Relaxed point defects in In8Te12S3 (C2/c)

Each is one defect in a periodic cell, named by the atoms that it adds and removes. Nearby atoms may have rearranged, and its site needn't be the most stable one. Unless it was free, the lattice is the bulk crystal's, which may come from another functional.

One S vacancy (In32S11Te48), loosely relaxed in r2SCAN+rVV10:
91
Lattice="-14.4234 0 -0.028 0 14.45 0 -6.9242 7.225 -14.2768" pbc="T T T"
Te -21.288 20.077 -14.214
S -10.606 7.199 -14.107
Te -14.32 13.11 -14.057
Te -6.87 16.644 -13.979
Te -14.165 9.399 -13.911
In -18.808 8.626 -13.106
In -8.968 13.176 -13.089
In -16.093 20.378 -13.14
In -11.686 15.943 -12.998
Te -10.646 10.885 -12.815
Te -17.854 18.116 -12.807
In -12.088 19.997 -12.751
Te -17.45 10.958 -12.373
In -8.433 9.166 -12.228
In -19.938 12.071 -12.204
Te -10.164 18.109 -12.208
In -15.559 16.579 -12.04
Te -19.189 7.04 -10.83
Te -16.4 14.248 -10.792
Te -12.11 14.269 -10.816
Te -5.472 14.559 -10.785
Te -9.003 6.973 -10.68
Te -15.774 7.391 -10.731
Te -12.8 7.425 -10.747
S -7.04 10.708 -10.677
Te -8.449 14.657 -10.733
S -14.177 18.113 -10.714
Te -10.949 10.88 -9.378
In -12.766 16.548 -9.39
Te -18.208 18.089 -9.347
In -5.49 9.214 -9.249
In -9.107 12.799 -8.683
In -16.339 5.535 -8.639
Te -17.753 10.911 -8.574
Te -10.553 18.162 -8.626
In -9.524 8.66 -8.523
In -16.71 15.9 -8.548
In -12.312 5.963 -8.385
In -5.075 13.162 -8.346
Te -14.268 9.442 -7.54
S -10.578 14.515 -7.463
Te -6.997 16.761 -7.476
Te -14.259 12.982 -7.402
Te -7.116 5.701 -7.253
S -17.824 7.223 -7.346
Te -7.119 8.684 -6.986
Te -14.296 15.952 -7.043
S -10.864 7.335 -6.91
S -3.56 14.488 -6.881
Te -14.367 4.95 -6.818
Te -7.166 12.25 -6.81
In -11.843 13.021 -5.894
In -9.085 15.818 -5.938
In -16.259 8.511 -5.843
In -4.722 5.848 -5.677
Te -10.861 3.601 -5.629
In -12.383 9.143 -5.551
In -5.059 16.141 -5.599
Te -3.561 10.805 -5.514
Te -10.302 10.876 -5.088
In -15.644 12.39 -4.989
Te -3.23 3.636 -4.925
In -8.613 5.169 -4.854
S -14.205 10.782 -3.726
Te -15.655 6.944 -3.63
Te -12.428 7.084 -3.626
Te -5.504 7.486 -3.58
Te -8.792 14.321 -3.571
Te -5.788 14.266 -3.605
Te -12.091 14.597 -3.595
Te -1.828 14.688 -3.567
S -7.253 3.567 -3.485
Te -9.435 7.442 -3.486
Te -3.774 10.746 -2.27
In -12.791 12.234 -2.264
Te -11.167 3.692 -2.202
In -5.912 5.19 -2.108
In -9.007 2.058 -1.733
In -1.851 8.822 -1.641
Te -3.546 3.643 -1.539
Te -10.616 10.611 -1.434
In -2.366 13.004 -1.432
In -5.195 1.323 -1.304
In -10.079 6.012 -0.902
In -12.147 8.063 -0.875
Te -14.294 5.109 -0.354
Te -7.076 12.157 -0.385
S -10.555 14.508 -0.396
Te -14.353 1.395 -0.267
S -3.5 7.271 -0.324
Te -7.227 8.827 -0.193

One S vacancy (In32S11Te48, charge +1, atomic moments summing to 0.5 μB), loosely relaxed in r2SCAN+rVV10:
91
Lattice="-14.4234 0 -0.028 0 14.45 0 -6.9242 7.225 -14.2768" pbc="T T T"
S -10.652 7.221 -14.069
Te -14.138 12.95 -14.139
S -17.832 14.49 -14.13
Te -6.95 20.2 -14.133
Te -14.213 9.512 -13.936
Te -6.973 16.686 -13.921
In -8.948 13.106 -13.04
In -16.139 20.416 -13.049
In -19.01 8.65 -12.917
In -19.267 12.81 -12.91
In -11.739 15.856 -12.932
In -12.123 19.929 -12.86
Te -10.718 10.892 -12.828
Te -17.897 18.152 -12.812
Te -17.538 10.828 -12.088
In -15.692 16.482 -12.129
Te -10.256 18.048 -12.131
In -8.354 9.321 -12.035
Te -5.326 6.96 -10.829
Te -12.483 7.377 -10.752
Te -9.331 6.98 -10.703
Te -15.556 7.409 -10.725
Te -16.411 14.227 -10.69
Te -12.219 14.222 -10.739
Te -8.438 14.615 -10.718
Te -5.475 14.594 -10.738
S -14.246 18.026 -10.724
Te -10.915 10.873 -9.379
In -12.822 16.488 -9.285
Te -18.197 18.138 -9.338
In -15.83 5.064 -9.208
In -4.826 8.594 -8.709
Te -17.704 10.945 -8.632
In -9.181 12.861 -8.607
Te -10.565 18.097 -8.608
In -9.455 8.685 -8.499
In -16.801 15.888 -8.473
In -5.139 13.12 -8.361
In -12.248 5.924 -8.329
S -17.62 7.113 -7.451
Te -14.196 9.523 -7.531
Te -7.041 16.684 -7.517
S -10.616 14.517 -7.353
Te -7.08 5.719 -7.325
Te -14.293 12.96 -7.344
Te -14.363 15.92 -6.973
S -10.767 7.291 -6.872
Te -7.081 8.687 -6.946
S -3.675 14.468 -6.867
Te -14.41 5.06 -6.846
Te -7.199 12.142 -6.83
In -4.643 5.755 -5.854
In -16.263 8.613 -5.932
In -9.085 15.827 -5.852
In -11.904 13.022 -5.787
Te -10.832 3.611 -5.619
In -12.291 8.965 -5.616
Te -3.588 10.844 -5.599
In -5.148 16.233 -5.574
Te -3.15 3.583 -5.029
Te -10.382 10.846 -5
In -8.529 5.181 -4.933
In -15.72 12.421 -4.936
S -7.103 3.613 -3.628
Te -12.944 7.045 -3.623
Te -15.915 7.062 -3.604
Te -4.95 7.434 -3.645
Te -9.14 7.499 -3.573
S -14.336 10.86 -3.598
Te -8.637 14.274 -3.557
Te -5.669 14.275 -3.588
Te -12.283 14.708 -3.616
Te -2.08 14.7 -3.557
Te -11.108 3.628 -2.207
In -5.729 5.163 -2.247
Te -3.909 10.816 -2.197
In -12.945 12.408 -2.234
In -9.247 1.718 -1.515
Te -3.48 3.573 -1.5
In -2.009 8.948 -1.495
Te -10.67 10.823 -1.522
In -9.589 5.811 -1.429
In -2.427 13.01 -1.378
In -5.243 1.342 -1.257
In -12.44 8.599 -1.339
Te -14.377 4.936 -0.362
Te -7.191 12.211 -0.397
Te -14.433 1.457 -0.256
S -3.492 7.236 -0.26
S -10.74 14.488 -0.253
Te -7.223 8.703 -0.177

One S vacancy (In32S11Te48, charge +3, atomic moments summing to 0.6 μB), relaxed in r2SCAN+rVV10:
91
Lattice="-14.4234 0 -0.028 0 14.45 0 -6.9242 7.225 -14.2768" pbc="T T T"
S -10.646 7.176 -14.111
Te -6.973 20.08 -14.119
Te -14.142 13.064 -14.001
Te -7.084 16.758 -14.009
Te -14.181 9.402 -13.908
In -8.972 13.179 -12.994
In -16.119 20.178 -12.968
In -18.991 8.455 -12.945
Te -10.653 10.885 -12.775
In -11.797 15.898 -12.827
Te -17.945 17.998 -12.829
In -12.142 20.017 -12.768
Te -17.513 10.804 -12.503
In -8.444 9.196 -12.199
In -19.967 12.065 -12.246
In -15.635 16.488 -12.049
Te -10.274 18.094 -12.006
Te -16.476 14.159 -10.782
Te -5.316 14.514 -10.783
Te -19.273 6.916 -10.694
Te -9.036 6.968 -10.72
Te -15.761 7.359 -10.701
Te -12.806 7.435 -10.75
S -7.006 10.697 -10.668
Te -12.298 14.159 -10.747
Te -8.322 14.664 -10.695
S -14.258 18.034 -10.714
In -12.863 16.468 -9.366
Te -10.927 10.888 -9.349
Te -18.177 18.031 -9.327
In -5.436 9.215 -9.248
Te -10.554 18.087 -8.832
In -9.078 12.821 -8.675
In -16.303 5.473 -8.616
In -9.437 8.691 -8.59
Te -17.696 10.892 -8.617
In -12.304 5.889 -8.463
In -16.679 15.844 -8.531
In -5.051 13.109 -8.323
Te -14.201 9.48 -7.508
Te -6.941 16.743 -7.504
Te -6.986 5.793 -7.395
S -17.749 7.228 -7.351
Te -14.212 12.958 -7.352
S -10.556 14.484 -7.425
S -10.715 7.201 -7.015
Te -7.077 8.759 -6.998
Te -14.295 15.923 -6.983
S -3.519 14.426 -6.857
Te -14.306 4.952 -6.797
Te -7.149 12.196 -6.791
In -9.045 15.852 -5.975
In -16.195 8.501 -5.856
Te -10.806 3.605 -5.778
In -12.149 8.92 -5.779
In -11.807 12.998 -5.819
In -4.681 5.884 -5.697
In -4.993 16.133 -5.657
Te -3.522 10.781 -5.493
In -8.625 5.307 -5.19
Te -10.292 10.825 -5.015
In -15.718 12.475 -5.01
Te -3.232 3.66 -4.904
Te -12.083 14.828 -3.706
Te -15.672 6.996 -3.579
Te -12.5 7.064 -3.593
Te -5.408 7.576 -3.617
S -14.047 11.052 -3.613
Te -8.7 14.341 -3.615
Te -5.754 14.303 -3.613
Te -9.416 7.448 -3.495
Te -1.838 14.748 -3.539
S -7.399 3.931 -3.362
Te -3.873 10.812 -2.363
In -5.589 5.329 -2.061
In -12.726 12.685 -2.118
In -13.024 9.3 -2.017
In -8.979 5.252 -1.804
Te -11.172 3.604 -1.61
In -2.152 8.779 -1.562
Te -3.453 3.577 -1.497
Te -10.646 10.761 -1.519
In -2.399 13.021 -1.463
In -9.258 1.564 -1.415
In -5.225 1.341 -1.294
Te -7.143 12.128 -0.369
Te -14.345 5.209 -0.346
Te -14.407 1.415 -0.247
S -3.61 7.242 -0.199
Te -7.235 8.789 -0.167
S -10.706 14.283 -0.226

One S vacancy (In32S11Te48, charge +4), relaxed in r2SCAN+rVV10:
91
Lattice="-14.4234 0 -0.028 0 14.45 0 -6.9242 7.225 -14.2768" pbc="T T T"
Te -14.472 13.172 -14.022
Te -21.043 15.972 -14.028
Te -6.797 20.291 -13.999
S -10.615 7.335 -13.868
Te -14.209 9.417 -13.885
In -16.182 20.403 -13.206
In -18.85 8.669 -13.086
In -9.03 13.213 -13.057
In -11.78 15.656 -12.956
Te -17.995 18.203 -12.994
Te -10.686 10.914 -12.67
In -12.222 20.148 -12.654
Te -10.344 18.053 -12.284
In -8.47 9.23 -12.152
Te -17.448 10.919 -12.167
In -19.919 12.111 -12.091
In -15.8 16.684 -12.069
Te -19.133 7.006 -10.843
Te -12.454 14.118 -10.77
Te -16.563 14.305 -10.81
Te -8.696 6.929 -10.688
Te -16.01 7.353 -10.733
Te -8.392 14.643 -10.703
Te -5.328 14.602 -10.747
S -14.392 18.147 -10.671
Te -12.921 7.48 -10.648
S -7.041 10.76 -10.612
In -12.95 16.484 -9.455
In -5.491 9.209 -9.323
Te -10.935 10.822 -9.289
Te -18.323 18.045 -9.25
Te -10.569 18.037 -9.314
In -16.175 5.249 -8.822
Te -17.723 10.92 -8.707
In -9.148 12.837 -8.656
In -9.463 8.573 -8.582
In -12.23 5.795 -8.525
In -16.767 15.906 -8.485
In -5.129 13.18 -8.289
Te -14.207 9.484 -7.605
Te -7.028 5.712 -7.395
S -17.748 7.098 -7.43
Te -14.327 12.973 -7.353
S -10.641 14.512 -7.355
Te -7.092 16.683 -7.398
S -10.708 7.099 -6.95
Te -7.043 8.717 -7.035
Te -14.33 15.95 -7.027
Te -14.28 4.918 -6.853
Te -7.197 12.15 -6.795
S -3.599 14.482 -6.828
In -16.244 8.486 -6.06
In -4.681 5.762 -5.821
In -12.23 8.841 -5.833
Te -3.594 10.729 -5.766
In -11.938 13.044 -5.775
In -9.096 15.663 -5.781
In -5.084 16.22 -5.558
Te -10.768 3.603 -5.104
In -8.307 4.98 -5.01
Te -10.452 10.792 -4.986
In -15.842 12.403 -5.025
Te -3.199 3.663 -4.844
Te -13.033 6.973 -3.794
Te -8.38 7.543 -3.783
Te -12.55 14.731 -3.675
Te -15.787 7.181 -3.561
S -14.354 10.916 -3.577
Te -5.603 7.394 -3.458
Te -8.464 14.154 -3.541
Te -5.401 14.23 -3.534
Te -2.205 14.63 -3.511
S -7.107 3.495 -3.429
Te -10.978 3.719 -2.323
In -12.944 12.508 -2.121
In -5.902 5.039 -1.859
In -1.253 9.525 -1.855
In -8.954 1.8 -1.746
Te -10.685 10.814 -1.686
Te -3.505 3.638 -1.381
In -9.775 6.34 -1.445
In -11.943 8.215 -1.376
Te -3.644 10.802 -1.309
In -5.182 1.329 -1.176
In -2.259 13.212 -1.117
S -10.647 14.587 -0.464
Te -7.092 12.196 -0.372
Te -14.28 4.953 -0.288
S -3.487 7.267 -0.348
Te -14.359 1.904 -0.243
Te -7.296 8.944 -0.12

Cd in place of one In atom (CdIn31S12Te48, charge -1), relaxed in r2SCAN+rVV10:
92
Lattice="-14.4234 0 -0.028 0 14.45 0 -6.9242 7.225 -14.2768" pbc="T T T"
Te -14.143 12.98 -14.119
S -17.872 14.431 -14.067
Te -6.929 20.189 -14.106
S -10.67 7.22 -14.037
Te -14.195 9.473 -13.939
Te -6.994 16.7 -13.926
In -8.902 13.118 -13.015
In -16.135 20.332 -13.034
In -18.934 8.672 -12.944
In -11.712 15.89 -12.944
Te -10.666 10.882 -12.795
Te -17.883 18.095 -12.804
In -12.138 19.956 -12.773
In -19.369 12.767 -12.746
In -8.394 9.288 -12.071
Te -17.46 10.868 -12.12
In -15.602 16.507 -12.079
Te -10.234 18.084 -12.106
Te -19.337 7.011 -10.752
Te -12.125 14.225 -10.757
Te -9.132 7.02 -10.669
Te -15.686 7.405 -10.708
Te -12.718 7.402 -10.732
S -7.014 10.841 -10.722
Te -16.342 14.233 -10.714
Te -8.437 14.631 -10.691
Te -5.517 14.657 -10.719
S -14.206 18.063 -10.731
In -5.572 9.337 -9.352
In -12.815 16.511 -9.372
Te -10.971 10.878 -9.321
Te -18.177 18.071 -9.331
In -16.278 5.495 -8.683
Te -17.698 10.859 -8.715
In -9.018 12.712 -8.656
Te -10.532 18.09 -8.638
In -9.492 8.697 -8.474
In -16.716 15.864 -8.489
In -12.278 5.889 -8.394
Cd -5.088 13.103 -8.409
Te -14.213 9.468 -7.529
Te -6.998 16.659 -7.5
S -17.758 7.192 -7.42
S -10.533 14.422 -7.403
Te -7.073 5.821 -7.324
Te -14.271 12.984 -7.336
Te -7.076 8.838 -6.967
Te -14.279 15.935 -6.993
S -10.803 7.246 -6.902
S -3.548 14.435 -6.877
Te -14.339 4.959 -6.801
Te -7.13 12.121 -6.763
In -16.283 8.557 -5.938
In -9.048 15.762 -5.906
In -4.682 5.782 -5.815
In -11.862 13.001 -5.827
Te -10.793 3.572 -5.659
Te -3.586 10.799 -5.741
In -5.014 16.099 -5.678
In -12.306 8.935 -5.627
Te -3.203 3.601 -4.959
In -8.517 5.181 -4.967
Te -10.407 10.805 -4.968
In -15.779 12.396 -4.976
S -7.151 3.643 -3.574
Te -15.866 7.045 -3.59
Te -12.903 7.031 -3.606
Te -9.243 7.447 -3.553
Te -4.999 7.458 -3.606
S -14.379 10.848 -3.608
Te -8.616 14.253 -3.566
Te -5.659 14.256 -3.593
Te -12.234 14.659 -3.622
Te -2.043 14.664 -3.523
Te -11.112 3.586 -2.185
In -5.75 5.179 -2.225
In -12.975 12.378 -2.249
Te -3.918 10.824 -2.142
In -9.214 1.704 -1.535
Te -3.475 3.58 -1.509
In -2.011 8.952 -1.526
Te -10.694 10.794 -1.522
In -9.628 5.779 -1.368
In -5.219 1.337 -1.277
In -12.439 8.546 -1.276
In -2.424 12.998 -1.33
Te -14.354 4.973 -0.382
Te -7.158 12.193 -0.371
Te -14.416 1.478 -0.197
S -3.466 7.234 -0.243
Te -7.204 8.711 -0.185
S -10.691 14.464 -0.249

Cd in place of one In atom (CdIn31S12Te48, charge +1), loosely relaxed in r2SCAN+rVV10:
92
Lattice="-14.4234 0 -0.028 0 14.45 0 -6.9242 7.225 -14.2768" pbc="T T T"
Te -14.146 13.018 -14.081
S -17.882 14.479 -14.057
Te -6.925 20.172 -14.142
S -10.628 7.215 -14.031
Te -14.177 9.464 -13.868
Te -7.015 16.732 -13.946
In -8.924 13.166 -13.118
In -16.14 20.343 -13.061
In -18.944 8.659 -12.991
In -11.725 15.911 -12.928
Te -10.689 10.922 -12.817
In -19.373 12.774 -12.802
Te -17.911 18.122 -12.841
In -12.136 19.995 -12.763
In -8.449 9.295 -12.104
Te -17.498 10.861 -12.122
In -15.662 16.534 -12.067
Te -10.254 18.106 -12.058
Te -19.328 7.028 -10.758
Te -12.156 14.229 -10.76
Te -8.419 14.679 -10.775
Te -15.737 7.404 -10.714
Te -12.773 7.425 -10.729
S -7.095 10.922 -10.728
Te -16.394 14.238 -10.71
Te -5.48 14.666 -10.747
S -14.277 18.092 -10.698
Te -9.015 7.034 -10.607
In -5.558 9.391 -9.455
In -12.881 16.511 -9.39
Te -11.076 10.873 -9.276
Te -18.194 18.049 -9.31
In -8.916 12.534 -9.028
In -16.234 5.428 -8.736
Te -17.666 10.836 -8.729
Te -10.575 18.085 -8.704
In -9.556 8.713 -8.466
Cd -5.023 13.024 -8.512
In -16.752 15.838 -8.457
In -12.269 5.933 -8.392
Te -14.226 9.424 -7.542
S -10.318 14.347 -7.482
S -17.805 7.118 -7.446
Te -14.232 12.982 -7.361
Te -6.895 16.751 -7.403
Te -7.044 5.069 -7.226
Te -7.098 9.296 -7.017
Te -14.293 15.919 -6.984
S -10.776 7.247 -6.867
S -3.649 14.412 -6.872
Te -14.329 4.97 -6.801
Te -7.197 12.06 -6.827
In -16.314 8.489 -5.974
In -11.761 13.001 -5.94
In -9.165 15.814 -5.864
In -4.6 5.695 -5.785
Te -10.88 3.573 -5.694
Te -3.555 10.784 -5.739
In -12.343 8.955 -5.6
In -4.895 16.062 -5.44
In -15.721 12.361 -4.998
Te -3.083 3.574 -4.874
Te -10.4 10.784 -4.948
In -8.612 5.044 -4.782
Te -5.127 7.417 -3.68
Te -12.102 14.643 -3.675
Te -15.844 7.036 -3.598
Te -12.888 7.021 -3.603
Te -9.254 7.427 -3.571
S -14.332 10.812 -3.631
S -7.155 3.533 -3.464
Te -5.768 14.206 -3.516
Te -8.756 14.28 -3.54
Te -1.876 14.657 -3.542
In -12.957 12.385 -2.286
In -5.776 5.179 -2.179
Te -3.935 10.836 -2.174
Te -11.121 3.623 -2.128
In -2.012 8.979 -1.571
In -9.184 1.786 -1.489
Te -3.481 3.582 -1.506
Te -10.685 10.797 -1.543
In -2.422 13.006 -1.378
In -9.629 5.814 -1.321
In -12.455 8.567 -1.288
In -5.224 1.324 -1.226
Te -14.361 4.989 -0.426
Te -7.145 12.186 -0.365
S -3.514 7.289 -0.29
S -10.681 14.478 -0.283
Te -14.438 1.472 -0.202
Te -7.222 8.752 -0.157

Cd in place of one In atom (CdIn31S12Te48, charge +3), loosely relaxed in r2SCAN+rVV10:
92
Lattice="-14.4234 0 -0.028 0 14.45 0 -6.9242 7.225 -14.2768" pbc="T T T"
S -10.614 7.201 -14.054
Te -14.059 13.016 -14.062
Te -7.011 19.741 -14.098
Te -14.221 9.389 -13.96
Te -7.004 16.918 -13.968
In -11.649 15.898 -13.025
In -16.089 20.227 -12.955
In -18.828 8.582 -12.922
In -8.622 13.124 -12.925
Te -10.618 10.957 -12.837
In -12.101 19.92 -12.798
S -6.161 14.255 -12.692
Te -17.834 17.977 -12.734
Cd -19.778 11.861 -12.504
Te -17.325 10.8 -12.165
In -8.483 9.268 -12.106
In -15.473 16.476 -12.074
Te -10.195 18.061 -12.074
Te -19.45 6.923 -10.806
Te -16.085 14.129 -10.811
Te -12.098 14.177 -10.803
S -14.104 18.052 -10.754
Te -9.131 6.978 -10.73
Te -15.571 7.371 -10.702
Te -12.617 7.365 -10.745
S -7.034 10.846 -10.726
Te -9.183 14.667 -10.498
Te -6.138 15.163 -10.376
In -5.54 9.248 -9.408
Te -10.993 10.787 -9.352
Te -18.087 18.036 -9.383
In -12.784 16.496 -9.335
Te -17.716 10.903 -8.895
In -16.231 5.498 -8.658
In -16.61 15.789 -8.655
Te -10.479 18.038 -8.668
In -5.1 13.151 -8.575
In -9.437 8.663 -8.538
In -9.22 12.682 -8.464
In -12.253 5.817 -8.423
Te -14.152 9.443 -7.514
Te -6.97 16.654 -7.484
Te -6.966 5.854 -7.412
S -17.714 7.213 -7.43
Te -14.214 12.903 -7.332
S -10.644 14.396 -7.24
S -10.667 7.14 -6.967
Te -7.031 8.828 -7.028
S -3.524 14.382 -7.026
Te -14.277 15.87 -7.005
Te -7.065 12.136 -6.852
Te -14.288 4.923 -6.787
In -16.213 8.522 -5.913
In -9.036 15.713 -5.875
In -4.636 5.882 -5.758
In -12.111 8.87 -5.782
Te -3.554 10.761 -5.782
Te -10.73 3.545 -5.667
In -4.906 16.086 -5.74
In -11.929 12.914 -5.637
In -8.564 5.325 -5.181
Te -3.194 3.644 -4.961
Te -10.279 10.786 -5.018
In -15.829 12.397 -5.048
Te -15.609 7.043 -3.602
Te -5.261 7.593 -3.648
S -14.025 11.075 -3.61
Te -8.445 14.165 -3.607
Te -5.508 14.266 -3.622
Te -2.002 14.664 -3.554
Te -12.28 14.819 -3.648
Te -12.444 7.043 -3.541
S -7.282 3.922 -3.425
Te -9.369 7.422 -3.44
In -5.538 5.325 -2.15
Te -3.928 10.816 -2.18
Te -11.07 3.456 -2.088
In -12.946 9.357 -2.091
In -12.667 12.691 -2.025
In -8.946 5.136 -1.816
In -2.133 8.851 -1.632
In -9.237 1.465 -1.534
Te -3.448 3.554 -1.517
Te -10.591 10.758 -1.449
In -2.435 12.991 -1.383
In -5.209 1.329 -1.254
Te -14.354 4.471 -0.697
Te -7.133 12.152 -0.381
Te -14.385 1.734 -0.208
S -3.307 7.161 -0.186
Te -7.144 8.734 -0.23
S -10.716 14.285 -0.225

Cd in place of one In atom (CdIn31S12Te48, atomic moments summing to 0.6 μB), relaxed in r2SCAN+rVV10:
92
Lattice="-14.4234 0 -0.028 0 14.45 0 -6.9242 7.225 -14.2768" pbc="T T T"
S -10.646 7.233 -14.06
Te -14.15 13.006 -14.088
S -17.88 14.464 -14.055
Te -6.93 20.182 -14.13
Te -14.187 9.47 -13.911
Te -7.002 16.716 -13.93
In -8.912 13.151 -13.077
In -16.14 20.352 -13.069
In -18.94 8.657 -12.977
In -11.72 15.907 -12.929
Te -10.685 10.918 -12.825
In -19.362 12.784 -12.772
Te -17.897 18.12 -12.836
In -12.124 19.988 -12.786
In -8.452 9.296 -12.092
Te -17.482 10.859 -12.127
In -15.645 16.528 -12.065
Te -10.245 18.098 -12.085
Te -19.344 6.981 -10.785
Te -9.129 7.026 -10.662
Te -15.701 7.392 -10.718
Te -12.74 7.405 -10.729
S -7.078 10.863 -10.697
Te -16.344 14.223 -10.716
Te -12.116 14.231 -10.746
Te -8.444 14.626 -10.717
Te -5.512 14.647 -10.709
S -14.26 18.078 -10.689
In -5.572 9.308 -9.413
In -12.846 16.513 -9.373
Te -11.036 10.842 -9.267
Te -18.192 18.043 -9.297
In -8.898 12.516 -8.886
In -16.234 5.425 -8.734
Te -17.687 10.808 -8.743
Te -10.559 18.094 -8.65
In -9.536 8.659 -8.459
Cd -5.051 13.015 -8.456
In -16.735 15.828 -8.479
In -12.289 5.909 -8.378
S -17.765 7.137 -7.451
Te -14.215 9.436 -7.538
S -10.361 14.348 -7.461
Te -6.956 16.796 -7.454
Te -14.241 12.973 -7.358
Te -7.072 5.546 -7.263
Te -7.081 8.981 -7.006
Te -14.289 15.914 -6.988
S -10.81 7.234 -6.859
S -3.619 14.41 -6.876
Te -14.345 4.95 -6.787
Te -7.137 11.97 -6.787
In -16.293 8.497 -5.971
In -11.779 13.001 -5.911
In -9.094 15.811 -5.91
In -4.647 5.756 -5.807
Te -10.843 3.57 -5.659
Te -3.556 10.771 -5.748
In -12.345 8.95 -5.585
In -4.971 16.092 -5.591
In -15.741 12.364 -4.998
Te -3.17 3.589 -4.884
In -8.575 5.153 -4.888
Te -10.409 10.786 -4.93
Te -12.145 14.648 -3.667
Te -15.882 7.042 -3.584
Te -12.921 7.018 -3.596
Te -5.017 7.445 -3.627
S -14.353 10.809 -3.622
Te -5.718 14.245 -3.577
Te -8.701 14.289 -3.568
Te -1.942 14.667 -3.559
S -7.198 3.611 -3.5
Te -9.234 7.462 -3.538
In -12.977 12.389 -2.283
Te -11.138 3.617 -2.152
In -5.785 5.195 -2.202
Te -3.932 10.839 -2.161
In -9.189 1.781 -1.541
Te -3.488 3.597 -1.534
In -2.007 8.986 -1.548
Te -10.701 10.807 -1.546
In -2.419 13.013 -1.375
In -5.227 1.346 -1.272
In -9.631 5.8 -1.342
In -12.452 8.558 -1.285
Te -14.353 4.977 -0.396
Te -7.147 12.187 -0.373
S -3.488 7.279 -0.263
S -10.681 14.49 -0.289
Te -14.434 1.478 -0.197
Te -7.213 8.738 -0.159

Cd in place of one In atom (CdIn31S12Te48, charge +2, atomic moments summing to 0.6 μB), loosely relaxed in r2SCAN+rVV10:
92
Lattice="-14.4234 0 -0.028 0 14.45 0 -6.9242 7.225 -14.2768" pbc="T T T"
Te -21.262 20.032 -14.291
S -10.465 21.588 -14.258
Te -14.173 9.223 -13.956
Te -14.127 12.946 -14.027
S -17.827 14.507 -13.954
Te -6.992 16.732 -14.005
In -8.814 12.992 -13.089
Te -10.759 10.901 -12.982
In -11.637 15.83 -12.952
In -11.884 19.953 -12.871
In -8.712 8.972 -12.794
In -19.338 12.702 -12.81
Te -17.833 18.113 -12.731
Cd -19.528 8.928 -12.504
In -15.479 19.691 -12.315
In -15.728 16.22 -12.17
Te -17.457 10.735 -12.114
Te -10.118 17.991 -12.083
S -7.03 10.746 -11.71
Te -15.822 7.445 -10.781
Te -12.038 7.429 -10.84
Te -12.071 14.174 -10.783
S -14.349 17.88 -10.795
Te -8.837 7.056 -10.727
Te -8.46 14.517 -10.727
Te -5.542 14.514 -10.685
Te -5.7 6.889 -10.647
Te -16.308 14.063 -10.607
S -7.075 10.676 -9.666
In -12.751 16.45 -9.376
Te -10.973 10.855 -9.334
Te -18.189 18.09 -9.344
In -5.284 8.893 -8.76
Te -17.65 10.826 -8.793
In -16.355 5.642 -8.741
Te -10.523 18.095 -8.725
In -9.018 12.665 -8.605
In -12.235 5.994 -8.458
In -9.252 8.853 -8.538
In -16.709 15.882 -8.541
In -5.112 12.944 -8.372
Te -14.161 9.435 -7.586
S -10.53 14.46 -7.474
Te -6.939 16.765 -7.489
Te -14.154 12.98 -7.424
S -17.834 7.239 -7.317
Te -7.092 5.645 -7.207
S -10.655 7.274 -7.009
S -3.546 14.373 -6.953
Te -14.267 15.958 -7.035
Te -14.333 5.002 -6.942
Te -7.154 8.575 -6.658
Te -7.134 12.343 -6.589
In -9.015 15.743 -5.987
In -16.156 8.542 -5.886
In -11.788 13.016 -5.866
Te -10.871 3.501 -5.769
In -12.153 8.985 -5.761
In -4.68 5.778 -5.662
In -4.992 16.003 -5.656
Te -3.459 10.799 -5.464
In -15.562 12.404 -5.055
Te -3.186 3.553 -4.972
In -8.724 5.143 -4.977
Te -10.283 10.86 -5.01
Te -15.592 6.948 -3.681
S -14.212 10.805 -3.701
Te -16.125 14.721 -3.702
S -7.171 3.657 -3.595
Te -12.476 7.071 -3.647
Te -5.357 7.477 -3.581
Te -5.79 14.214 -3.62
Te -12.016 14.669 -3.564
Te -9.357 7.419 -3.512
Te -8.859 14.343 -3.515
Te -3.782 10.733 -2.395
In -12.774 12.268 -2.345
In -5.762 5.213 -2.111
In -8.647 2.311 -2.012
Te -11.077 3.541 -1.775
Te -3.496 3.577 -1.671
In -1.924 8.737 -1.644
In -2.229 12.954 -1.643
In -5.166 1.279 -1.365
Te -10.535 10.795 -1.41
In -12.367 8.58 -1.262
In -9.62 5.823 -1.216
Te -14.26 5.155 -0.581
Te -14.224 1.252 -0.497
S -3.437 7.185 -0.284
Te -7.037 12.117 -0.335
Te -7.136 8.719 -0.185
